Relaxed surfaces of Hf13N12Ge2 (R-3m)

Miller indices refer to the conventional cell with roughly a = 3.2 Å, c = 115.7 Å. A slab's termination, or an adsorbate's site, needn't be the most stable one. Unless it was free, the lattice is the bulk crystal's, which may come from another functional.

A (0001) slab (2 Ge, 13 Hf and 12 N atoms), relaxed in r2SCAN:
27
Lattice="3.1717 0 0 -1.5858 2.7468 0 0 0 51.1566" pbc="T T F"
Ge 0 0 7.324
Hf 1.586 0.916 9.603
N 0 1.831 10.837
Hf 0 0 12.212
N 0 1.831 13.638
Hf 1.586 0.916 14.904
N 0 0 16.159
Hf 0 1.831 17.561
N 0 0 18.976
Hf 1.586 0.916 20.242
N 0 1.831 21.497
Hf 0 0 22.906
N 0 1.831 24.318
Hf 1.586 0.916 25.578
N 0 0 26.839
Hf 0 1.831 28.25
N 0 0 29.66
Hf 1.586 0.916 30.915
N 0 1.831 32.181
Hf 0 0 33.596
N 0 1.831 34.998
Hf 1.586 0.916 36.253
N 0 0 37.519
Hf 0 1.831 38.944
N 0 0 40.32
Hf 1.586 0.916 41.554
Ge 0 1.831 43.832
